Relaxed structures from a DFT study of H on Se's site in free-standing monolayer 1T-HfSe2

They can include metastable forms and reference structures, such as a clean host or a free molecule. Learned potentials proposed many of the starting structures, and made any amorphous part.

A slab (HHf36Se71, net moment 1 μB), relaxed in rev-vdW-DF2:
108
Lattice="22.4991 0 0 -11.2495 19.4848 0 0 0 19" pbc="T T F"
Se 1.918 1.059 7.784
Se 20.582 1.058 7.782
Se 0.001 4.379 7.784
Se 5.654 1.099 7.949
Se 16.844 1.099 7.947
Se 3.785 4.35 7.883
Se 18.714 4.35 7.88
Se -1.904 7.595 7.948
Se 1.904 7.595 7.949
Se -7.499 17.287 7.948
Se 7.499 17.286 7.946
Se 11.25 17.28 7.88
Se 9.381 1.097 8.011
Se 13.117 1.097 8.01
Se 7.502 4.341 8.019
Se 11.249 4.341 8.031
Se 14.997 4.341 8.017
Se 5.636 7.573 8.019
Se 16.863 7.574 8.017
Se -3.766 10.824 8.01
Se 0 10.829 7.981
Se 3.766 10.823 8.011
Se 7.509 10.819 8.03
Se 14.989 10.82 8.03
Se -5.634 14.059 8.01
Se -1.878 14.071 8.004
Se 1.877 14.07 8.003
Se 5.634 14.059 8.009
Se 9.383 14.065 8.016
Se 13.115 14.065 8.016
Se -3.746 17.318 7.981
Se -0.001 17.324 8.004
Se 3.745 17.318 7.979
Se 9.377 7.579 8.057
Se 13.121 7.579 8.056
Se 11.249 10.822 8.055
Hf 1.902 3.263 9.279
Hf 20.597 3.263 9.276
Hf 11.25 19.454 9.276
Hf 3.744 0.004 9.453
Hf 18.755 0.004 9.451
Hf 0 6.488 9.453
Hf 5.633 3.235 9.561
Hf 9.378 3.248 9.603
Hf 13.121 3.248 9.602
Hf 16.866 3.235 9.558
Hf -3.743 6.509 9.558
Hf 3.743 6.509 9.561
Hf 7.495 6.493 9.62
Hf 11.25 6.498 9.634
Hf 15.004 6.493 9.618
Hf -5.627 9.745 9.601
Hf -1.869 9.743 9.555
Hf 1.868 9.743 9.556
Hf 5.626 9.745 9.602
Hf 9.377 9.741 9.634
Hf 13.121 9.741 9.633
Hf -7.499 12.987 9.601
Hf -3.748 12.991 9.58
Hf 0 12.991 9.576
Hf 3.747 12.991 9.58
Hf 7.498 12.987 9.6
Hf 11.249 12.996 9.618
Hf -9.359 16.237 9.558
Hf -5.621 16.243 9.555
Hf -1.875 16.237 9.576
Hf 1.874 16.237 9.575
Hf 5.621 16.243 9.553
Hf 9.359 16.237 9.557
Hf -3.753 19.479 9.556
Hf 0 19.482 9.581
Hf 3.753 19.479 9.554
H 0 2.165 9.948
Se 3.604 2.178 11.013
Se 18.894 2.178 11.01
Se -1.815 5.279 11.01
Se 1.813 5.28 11.013
Se -9.46 18.522 11.011
Se 9.459 18.522 11.01
Se 5.583 5.388 11.143
Se 16.916 5.388 11.14
Se -0.001 8.6 11.095
Se -1.872 11.893 11.145
Se 1.872 11.893 11.145
Se -3.761 15.165 11.145
Se 3.761 15.165 11.144
Se 11.249 15.203 11.14
Se -5.677 18.432 11.096
Se -1.889 18.406 11.146
Se 1.889 18.407 11.145
Se 5.676 18.432 11.093
Se 7.456 2.156 11.156
Se 11.25 2.156 11.172
Se 15.044 2.156 11.154
Se 9.363 5.4 11.192
Se 13.137 5.4 11.191
Se -3.721 8.626 11.154
Se 3.72 8.627 11.156
Se 7.483 8.656 11.192
Se 11.249 8.66 11.218
Se 15.016 8.656 11.19
Se -5.618 11.912 11.171
Se 5.618 11.912 11.171
Se 9.369 11.925 11.19
Se 13.129 11.925 11.19
Se -7.515 15.197 11.155
Se 0 15.155 11.156
Se 7.514 15.198 11.153
